Relaxed structures from a DFT study of RuCl2(CO)2 adsorbed on Ru(0001) precovered with 5.9 N per nm²

They can include metastable forms and reference structures, such as a clean host or a free molecule. Learned potentials proposed many of the starting structures, and made any amorphous part.

A slab (C2Cl2N6O2Ru65), relaxed in rev-vdW-DF2 with the first 32 atoms held:
77
Lattice="10.8425 0 0 -5.4212 9.3898 0 0 0 25" pbc="T T F"
Ru 0 1.565 6
Ru 2.711 1.565 6
Ru 5.421 1.565 6
Ru 8.132 1.565 6
Ru -1.355 3.912 6
Ru 1.355 3.912 6
Ru 4.066 3.912 6
Ru 6.777 3.912 6
Ru -2.711 6.26 6
Ru 0 6.26 6
Ru 2.711 6.26 6
Ru 5.421 6.26 6
Ru -4.066 8.607 6
Ru -1.355 8.607 6
Ru 1.355 8.607 6
Ru 4.066 8.607 6
Ru 1.355 0.783 8.138
Ru 4.066 0.783 8.138
Ru 6.777 0.783 8.138
Ru 9.487 0.783 8.138
Ru 0 3.13 8.138
Ru 2.711 3.13 8.138
Ru 5.421 3.13 8.138
Ru 8.132 3.13 8.138
Ru -1.355 5.477 8.138
Ru 1.355 5.477 8.138
Ru 4.066 5.477 8.138
Ru 6.777 5.477 8.138
Ru -2.711 7.825 8.138
Ru 0 7.825 8.138
Ru 2.711 7.825 8.138
Ru 5.421 7.825 8.138
Ru 5.422 6.228 10.219
Ru 5.434 1.535 10.277
Ru 0 1.559 10.294
Ru 2.729 1.565 10.274
Ru 8.14 1.555 10.259
Ru -1.362 3.93 10.293
Ru 1.371 3.928 10.281
Ru 4.045 3.918 10.291
Ru 6.784 3.911 10.295
Ru 2.712 6.239 10.299
Ru -2.726 6.252 10.294
Ru 0.015 6.26 10.255
Ru -4.068 8.6 10.265
Ru -1.343 8.614 10.301
Ru 1.346 8.626 10.298
Ru 4.064 8.612 10.269
Ru 5.415 7.851 12.284
Ru 1.294 0.72 12.383
Ru 4.069 0.747 12.447
Ru 9.562 0.75 12.4
Ru -0.047 3.118 12.388
Ru 5.404 3.174 12.395
Ru 8.159 3.216 12.41
Ru 6.807 5.442 12.414
Ru -1.455 5.472 12.393
Ru 4.066 5.469 12.399
Ru -2.737 7.826 12.36
Ru 2.725 7.821 12.366
Ru -0.01 7.865 12.38
Ru 6.8 0.758 12.468
Ru 2.713 3.154 12.468
Ru 1.379 5.512 12.46
N 2.624 1.477 13.496
N 8.274 1.63 13.475
N 5.436 1.655 13.502
N 1.257 3.883 13.508
N -0.101 6.332 13.467
N 5.424 6.291 13.567
Cl -3.013 7.779 14.767
Cl 3 7.807 14.769
Ru 5.417 7.844 14.969
C 0.002 0.15 15.802
O 0.008 1.184 16.309
C 5.415 6.969 16.634
O 5.412 6.401 17.636

A slab (C2Cl2N6O2Ru65), relaxed in rev-vdW-DF2 with the first 32 atoms held:
77
Lattice="10.8425 0 0 -5.4212 9.3898 0 0 0 25" pbc="T T F"
Ru 0 1.565 6
Ru 2.711 1.565 6
Ru 5.421 1.565 6
Ru 8.132 1.565 6
Ru -1.355 3.912 6
Ru 1.355 3.912 6
Ru 4.066 3.912 6
Ru 6.777 3.912 6
Ru -2.711 6.26 6
Ru 0 6.26 6
Ru 2.711 6.26 6
Ru 5.421 6.26 6
Ru -4.066 8.607 6
Ru -1.355 8.607 6
Ru 1.355 8.607 6
Ru 4.066 8.607 6
Ru 1.355 0.783 8.138
Ru 4.066 0.783 8.138
Ru 6.777 0.783 8.138
Ru 9.487 0.783 8.138
Ru 0 3.13 8.138
Ru 2.711 3.13 8.138
Ru 5.421 3.13 8.138
Ru 8.132 3.13 8.138
Ru -1.355 5.477 8.138
Ru 1.355 5.477 8.138
Ru 4.066 5.477 8.138
Ru 6.777 5.477 8.138
Ru -2.711 7.825 8.138
Ru 0 7.825 8.138
Ru 2.711 7.825 8.138
Ru 5.421 7.825 8.138
Ru -2.698 6.219 10.23
Ru -1.336 8.598 10.247
Ru 8.131 1.55 10.256
Ru 0 1.561 10.253
Ru 2.698 1.562 10.299
Ru 5.431 1.562 10.28
Ru -1.346 3.915 10.312
Ru 1.369 3.921 10.302
Ru 4.073 3.918 10.252
Ru 6.774 3.925 10.257
Ru 2.722 6.241 10.263
Ru 5.423 6.241 10.305
Ru -0.011 6.251 10.28
Ru -4.085 8.631 10.266
Ru 1.358 8.592 10.286
Ru 4.062 8.637 10.296
Ru 4.077 0.726 12.331
Ru -2.744 7.875 12.261
Ru 1.442 0.733 12.437
Ru 6.747 0.766 12.377
Ru 2.696 3.098 12.399
Ru 5.47 3.131 12.374
Ru 0.041 3.169 12.401
Ru 8.093 3.181 12.394
Ru 4.106 5.473 12.445
Ru 6.799 5.495 12.393
Ru 5.409 7.816 12.354
Ru 2.732 7.868 12.374
Ru 9.491 0.77 12.47
Ru -1.41 5.465 12.497
Ru 1.336 5.467 12.464
Ru -0.015 7.891 12.457
N 0.101 1.617 13.484
N 8.038 1.615 13.477
N 4.093 3.796 13.478
N -0.006 6.253 13.55
N 2.762 6.373 13.498
N -2.826 6.462 13.611
Cl -0.84 9.111 14.541
Cl 5.428 7.692 14.761
Ru -3.11 8.25 14.867
C 1.891 0.471 15.751
O 1.633 1.427 16.338
C -2.735 7.353 16.485
O -2.488 6.779 17.45

A slab (C2Cl2N6O2Ru65), relaxed in rev-vdW-DF2 with the first 32 atoms held:
77
Lattice="10.8425 0 0 -5.4212 9.3898 0 0 0 25" pbc="T T F"
Ru 0 1.565 6
Ru 2.711 1.565 6
Ru 5.421 1.565 6
Ru 8.132 1.565 6
Ru -1.355 3.912 6
Ru 1.355 3.912 6
Ru 4.066 3.912 6
Ru 6.777 3.912 6
Ru -2.711 6.26 6
Ru 0 6.26 6
Ru 2.711 6.26 6
Ru 5.421 6.26 6
Ru -4.066 8.607 6
Ru -1.355 8.607 6
Ru 1.355 8.607 6
Ru 4.066 8.607 6
Ru 1.355 0.783 8.138
Ru 4.066 0.783 8.138
Ru 6.777 0.783 8.138
Ru 9.487 0.783 8.138
Ru 0 3.13 8.138
Ru 2.711 3.13 8.138
Ru 5.421 3.13 8.138
Ru 8.132 3.13 8.138
Ru -1.355 5.477 8.138
Ru 1.355 5.477 8.138
Ru 4.066 5.477 8.138
Ru 6.777 5.477 8.138
Ru -2.711 7.825 8.138
Ru 0 7.825 8.138
Ru 2.711 7.825 8.138
Ru 5.421 7.825 8.138
Ru 4.059 3.921 10.248
Ru 5.431 6.234 10.221
Ru -0.001 6.259 10.249
Ru 0.006 1.546 10.257
Ru 2.717 1.567 10.291
Ru 5.433 1.552 10.264
Ru 8.143 1.552 10.274
Ru -1.366 3.919 10.299
Ru 1.352 3.929 10.277
Ru 6.758 3.908 10.313
Ru -2.707 6.257 10.3
Ru 2.718 6.258 10.303
Ru -4.063 8.618 10.259
Ru -1.343 8.593 10.276
Ru 1.349 8.614 10.313
Ru 4.064 8.628 10.274
Ru 5.43 7.842 12.3
Ru 4.027 0.72 12.387
Ru 1.429 0.766 12.39
Ru 6.781 0.752 12.45
Ru 0.028 3.194 12.38
Ru 2.661 3.156 12.388
Ru 8.112 3.208 12.416
Ru -1.421 5.438 12.408
Ru 1.381 5.464 12.383
Ru 4.065 5.524 12.424
Ru 6.826 5.472 12.411
Ru -0.005 7.85 12.388
Ru 2.753 7.839 12.381
Ru -2.741 7.877 12.382
Ru 9.536 0.756 12.47
Ru 5.403 3.131 12.471
N -0.008 6.248 13.437
N 5.346 1.472 13.51
N 8.162 1.646 13.502
N 0.151 1.668 13.468
N 3.953 3.928 13.513
N 5.49 6.332 13.592
Cl 3 7.747 14.79
Cl -3.011 7.878 14.798
Ru 5.415 7.757 15.041
C 10.772 0.007 16
O -0.106 0.993 16.592
C 5.441 6.791 16.648
O 5.456 6.148 17.603
